Relaxed point defects in ErNi2As2 (I4/mmm)

Each is one defect in a periodic cell, named by the atoms that it adds and removes. Nearby atoms may have rearranged, and its site needn't be the most stable one. Unless it was free, the lattice is the bulk crystal's, which may come from another functional.

One interstitial H atom (As4Er2HNi4), relaxed in r2SCAN with the lattice free:
11
Lattice="0.0865 -0.104 -9.5667 -2.0052 2.0272 -14.3104 3.8739 3.9718 0.0066" pbc="T T T"
As -0.091 3.583 -22.492
As -1.823 2.038 -20.391
Ni -0.067 1.983 -16.746
As 0.254 3.975 -15.594
Er -1.862 1.892 -14.346
Ni 1.8 4.003 -11.778
Ni 0.235 1.739 -11.749
H 1.997 3.826 -9.052
Ni 2.119 3.797 -7.515
Er 1.951 1.95 -4.759
As 3.728 3.92 -3.427
